Relaxed point defects in K2MgHfO4 (P2/m)

Each is one defect in a periodic cell, named by the atoms that it adds and removes. Nearby atoms may have rearranged, and its site needn't be the most stable one. Unless it was free, the lattice is the bulk crystal's, which may come from another functional.

One O vacancy (Hf12K24Mg12O47), relaxed in r2SCAN:
95
Lattice="7.3823 -6.4206 -6.1321 14.7646 0 -12.2642 1.8041 0 12.2106" pbc="T T T"
O 19.276 -4.808 -14.221
K 17.51 -4.813 -12.274
K 14.762 -3.208 -12.26
K 14.754 0 -12.256
O 15.746 -4.817 -10.327
O 12.849 -3.21 -10.27
O 18.38 -3.218 -10.292
O 15.755 -1.581 -10.316
O 12.83 0 -10.277
Mg 13.832 -4.819 -9.208
Mg 19.357 -4.816 -9.219
Hf 16.6 -3.213 -9.21
Mg 13.812 -1.627 -9.214
O 14.822 -3.235 -8.152
O 11.924 -4.816 -8.094
O 17.45 -4.813 -8.103
O 11.894 -1.613 -8.089
K 10.154 -4.805 -6.155
K 15.668 -4.82 -6.153
K 21.18 -4.814 -6.176
K 12.918 -3.195 -6.162
K 18.432 -3.211 -6.168
K 7.379 -3.213 -6.128
K 10.128 -1.607 -6.142
K 15.701 -1.64 -6.126
K 12.832 0 -6.089
O 8.373 -4.839 -4.184
O 13.886 -4.811 -4.207
O 19.391 -4.812 -4.229
O 10.998 -3.203 -4.16
O 16.52 -3.216 -4.159
O 8.363 -1.604 -4.195
O 13.887 -1.606 -4.201
O 5.466 -3.211 -4.138
O 5.471 0 -4.138
O 10.99 0 -4.143
Mg 6.43 -4.794 -3.082
Mg 11.997 -4.796 -3.092
Mg 17.494 -4.817 -3.108
Hf 9.218 -3.208 -3.078
Hf 14.741 -3.209 -3.093
Hf 20.247 -3.21 -3.121
Mg 6.45 -1.601 -3.076
Mg 11.975 -1.605 -3.087
Mg 17.497 -1.602 -3.101
Hf 9.209 0 -3.084
Hf 14.736 0 -3.097
O 10.088 -4.816 -1.996
O 15.587 -4.817 -1.985
O 7.44 -3.185 -2.019
O 12.957 -3.209 -2.025
O 18.473 -3.203 -2.043
O 4.542 -1.605 -1.962
O 10.068 -1.608 -1.971
O 15.59 -1.606 -1.983
O 7.432 0 -2.011
O 12.955 0 -2.026
K 8.319 -4.78 0.006
K 13.803 -4.819 -0.042
K 5.536 -3.226 -0.03
K 11.05 -3.21 -0.036
K 2.772 -1.615 -0.023
K 8.286 -1.6 -0.021
K 13.798 -1.607 -0.044
K 5.537 0 -0.03
K 11.044 0 -0.033
O 6.505 -4.815 1.931
O 12.015 -4.82 1.901
O 6.503 -1.61 1.925
O 12.009 -1.609 1.903
O 9.138 -3.204 1.973
O 3.651 0 1.96
O 9.129 0 1.959
Mg 10.115 -4.819 3.031
Hf 7.358 -3.212 3.039
Hf 12.864 -3.211 3.011
Mg 4.615 -1.625 3.04
Mg 10.111 -1.604 3.024
Hf 1.899 0 2.994
Hf 7.354 0 3.034
Hf 12.866 0 3.015
O 8.207 -4.815 4.149
O 5.574 -3.212 4.107
O 11.091 -3.218 4.089
O 2.705 -1.605 4.136
O 8.205 -1.603 4.147
O 5.574 0 4.101
O 11.081 0 4.084
K 6.42 -1.602 6.09
K 3.65 0 6.084
K 9.18 0 6.08
O 4.633 -1.601 8.033
O 1.756 0 8.107
Hf 5.492 0 9.142
O 3.718 0 10.225
